Relaxed structures: P63/mmc Be(0001) on I4/mmm NbGa3(001)

10 cells of Be(0001) on 3 of NbGa3(001), with [1-100] along [100]; the film is strained by +0.3% and −3.5% in the plane and +0.1% along its normal. The learned potential PET-MAD placed the film on the substrate, for up to three pairs of terminations. DFT then relaxed up to 6 Å on each side of the interface, with the rest of the substrate held and the rest of the film rigid, and the same atoms of each slab alone.

The interface (Be60Ga27Nb9), relaxed in r2SCAN+rVV10:
96
Lattice="3.7789 0 0 0 11.3368 0 0 0 35.84" pbc="T T F"
Ga 1.885 0.005 6.857
Ga 0.001 1.897 6.87
Ga 1.885 3.784 6.857
Ga 0.001 5.676 6.87
Ga 1.885 7.563 6.857
Ga 0.001 9.454 6.87
Ga 1.895 1.889 9.03
Ga 1.895 5.668 9.03
Ga 1.895 9.447 9.03
Nb 0.003 3.777 9.191
Nb 0.003 7.556 9.191
Nb 0.003 11.335 9.191
Ga 1.891 0.002 11.291
Ga 0.003 1.89 11.29
Ga 1.891 3.781 11.291
Ga 0.003 5.668 11.29
Ga 1.891 7.56 11.291
Ga 0.003 9.447 11.29
Ga 3.774 3.794 13.447
Ga 3.774 7.539 13.447
Ga 3.774 11.335 13.391
Nb 1.884 1.916 13.484
Nb 1.884 9.418 13.484
Nb 1.884 5.667 13.578
Ga 1.879 11.335 15.542
Ga 3.771 1.872 15.618
Ga 3.771 9.461 15.618
Ga 1.881 3.765 15.687
Ga 3.771 5.666 15.722
Ga 1.881 7.568 15.687
Nb 3.768 11.334 17.637
Ga 1.876 1.78 17.856
Ga 1.873 5.665 17.949
Ga 1.876 9.551 17.857
Nb 3.758 3.671 18
Nb 3.758 7.659 18.001
Be 1.86 11.333 19.745
Be 3.731 1.263 19.887
Be 3.72 5.663 19.922
Be 3.732 10.064 19.886
Be 1.829 4.529 20.022
Be 1.829 6.798 20.023
Be 1.815 2.436 20.068
Be 1.815 8.89 20.067
Be 3.702 3.478 20.34
Be 3.702 7.849 20.341
Be 2.387 1.126 21.759
Be 2.439 5.663 21.848
Be 2.387 10.2 21.759
Be 0.488 11.331 21.816
Be 0.484 2.249 21.913
Be 2.382 3.417 21.935
Be 2.381 7.909 21.935
Be 0.484 9.077 21.913
Be 0.524 4.551 21.976
Be 0.524 6.776 21.976
Be 1.794 11.331 23.63
Be 3.684 1.118 23.672
Be 1.802 2.249 23.679
Be 3.697 3.384 23.735
Be 1.812 4.53 23.701
Be 3.693 5.663 23.712
Be 1.812 6.796 23.702
Be 3.697 7.942 23.735
Be 1.802 9.077 23.679
Be 3.684 10.209 23.672
Be 2.395 1.128 25.495
Be 0.505 2.262 25.495
Be 2.395 3.396 25.495
Be 0.505 4.529 25.495
Be 2.395 5.663 25.495
Be 0.505 6.797 25.495
Be 2.395 7.931 25.495
Be 0.505 9.064 25.495
Be 2.395 10.198 25.495
Be 0.505 11.332 25.495
Be 3.693 1.128 27.281
Be 1.804 2.262 27.281
Be 3.693 3.395 27.281
Be 1.804 4.529 27.281
Be 3.693 5.663 27.281
Be 1.804 6.796 27.281
Be 3.693 7.93 27.281
Be 1.804 9.064 27.281
Be 3.693 10.197 27.281
Be 1.804 11.331 27.281
Be 2.397 1.125 29.116
Be 0.508 2.259 29.116
Be 2.397 3.393 29.116
Be 0.508 4.526 29.116
Be 2.397 5.66 29.116
Be 0.508 6.794 29.116
Be 2.397 7.927 29.116
Be 0.508 9.061 29.116
Be 2.397 10.195 29.116
Be 0.508 11.328 29.116

The strained slab of P63/mmc Be(0001) alone (Be60), relaxed in r2SCAN+rVV10:
60
Lattice="3.7789 0 0 0 11.3368 0 0 0 22.4" pbc="T T F"
Be 3.709 1.123 6.657
Be 1.82 2.257 6.657
Be 3.709 3.391 6.657
Be 1.82 4.524 6.657
Be 3.709 5.658 6.657
Be 1.82 6.792 6.657
Be 3.709 7.925 6.657
Be 1.82 9.059 6.657
Be 3.709 10.193 6.657
Be 1.82 11.326 6.657
Be 2.382 1.124 8.479
Be 0.492 2.257 8.479
Be 2.382 3.391 8.479
Be 0.492 4.525 8.479
Be 2.382 5.658 8.479
Be 0.492 6.792 8.479
Be 2.382 7.926 8.479
Be 0.492 9.059 8.479
Be 2.382 10.193 8.479
Be 0.492 11.327 8.479
Be 3.679 1.124 10.285
Be 1.79 2.257 10.285
Be 3.679 3.391 10.285
Be 1.79 4.525 10.285
Be 3.679 5.659 10.285
Be 1.79 6.792 10.285
Be 3.679 7.926 10.285
Be 1.79 9.059 10.285
Be 3.679 10.193 10.285
Be 1.79 11.327 10.285
Be 2.381 1.124 12.088
Be 0.492 2.258 12.088
Be 2.381 3.392 12.088
Be 0.492 4.525 12.088
Be 2.381 5.659 12.088
Be 0.492 6.793 12.088
Be 2.381 7.926 12.088
Be 0.492 9.06 12.088
Be 2.381 10.194 12.088
Be 0.492 11.327 12.088
Be 3.68 1.124 13.874
Be 1.79 2.257 13.874
Be 3.68 3.391 13.874
Be 1.79 4.525 13.874
Be 3.68 5.658 13.874
Be 1.79 6.792 13.874
Be 3.68 7.926 13.874
Be 1.79 9.059 13.874
Be 3.68 10.193 13.874
Be 1.79 11.327 13.874
Be 2.384 1.121 15.709
Be 0.494 2.255 15.709
Be 2.384 3.389 15.709
Be 0.494 4.522 15.709
Be 2.384 5.656 15.709
Be 0.494 6.79 15.709
Be 2.384 7.923 15.709
Be 0.494 9.057 15.709
Be 2.384 10.191 15.709
Be 0.494 11.324 15.709

The interface (Be60Ga27Nb9), relaxed in r2SCAN+rVV10:
96
Lattice="3.7789 0 0 0 11.3368 0 0 0 35.84" pbc="T T F"
Ga 0.009 3.773 6.839
Ga 0.009 7.551 6.839
Ga 0.009 11.33 6.839
Nb 1.894 1.888 7.314
Nb 1.894 5.667 7.314
Nb 1.894 9.446 7.314
Ga 1.894 -0.001 9.348
Ga 0.004 1.89 9.349
Ga 1.894 3.778 9.348
Ga 0.004 5.669 9.349
Ga 1.894 7.557 9.348
Ga 0.004 9.448 9.349
Ga 1.893 1.888 11.464
Ga 1.893 5.667 11.464
Ga 1.893 9.446 11.464
Nb 0.002 -0.001 11.602
Nb 0.002 3.778 11.602
Nb 0.002 7.557 11.602
Ga 1.899 -0.001 13.699
Ga 0.007 1.889 13.694
Ga 1.895 3.778 13.701
Ga 0.007 5.667 13.693
Ga 1.899 7.556 13.698
Ga 0.009 9.447 13.694
Ga 0.015 3.778 15.844
Ga 0.017 7.557 15.839
Ga 0.018 11.335 15.843
Nb 1.9 1.887 15.982
Nb 1.896 5.667 15.979
Nb 1.921 9.447 15.979
Ga 1.883 0.003 18.022
Ga 0.004 1.871 18.043
Ga 1.97 3.778 18.025
Ga 3.77 5.685 18.044
Ga 1.896 7.551 18.017
Ga 0.073 9.444 18.044
Be 2.873 0.33 20.178
Be 0.99 1.462 20.221
Be 2.879 2.603 20.184
Be 1.005 3.719 20.175
Be 2.876 4.843 20.175
Be 0.987 5.984 20.228
Be 2.873 7.118 20.171
Be 1.007 8.276 20.157
Be 2.896 9.391 20.223
Be 1.006 10.51 20.161
Be 1.583 0.321 21.993
Be 3.468 1.457 21.997
Be 1.585 2.587 21.991
Be 3.483 3.724 21.955
Be 1.584 4.859 21.992
Be 3.467 5.989 21.997
Be 1.583 7.125 21.991
Be 3.478 8.25 21.969
Be 1.59 9.392 21.98
Be 3.477 10.532 21.974
Be 2.879 0.319 23.77
Be 0.992 1.459 23.782
Be 2.876 2.594 23.774
Be 0.986 3.722 23.77
Be 2.877 4.851 23.773
Be 0.992 5.988 23.784
Be 2.879 7.128 23.77
Be 0.988 8.264 23.769
Be 2.876 9.391 23.78
Be 0.989 10.518 23.77
Be 1.58 0.322 25.572
Be 3.469 1.456 25.572
Be 1.58 2.589 25.572
Be 3.469 3.723 25.572
Be 1.58 4.857 25.572
Be 3.469 5.99 25.572
Be 1.58 7.124 25.572
Be 3.469 8.258 25.572
Be 1.58 9.391 25.572
Be 3.469 10.525 25.572
Be 2.878 0.321 27.358
Be 0.989 1.455 27.358
Be 2.878 2.589 27.358
Be 0.989 3.723 27.358
Be 2.878 4.856 27.358
Be 0.989 5.99 27.358
Be 2.878 7.124 27.358
Be 0.989 8.257 27.358
Be 2.878 9.391 27.358
Be 0.989 10.525 27.358
Be 1.582 0.319 29.193
Be 3.471 1.453 29.193
Be 1.582 2.586 29.193
Be 3.471 3.72 29.193
Be 1.582 4.854 29.193
Be 3.471 5.987 29.193
Be 1.582 7.121 29.193
Be 3.471 8.255 29.193
Be 1.582 9.388 29.193
Be 3.471 10.522 29.193
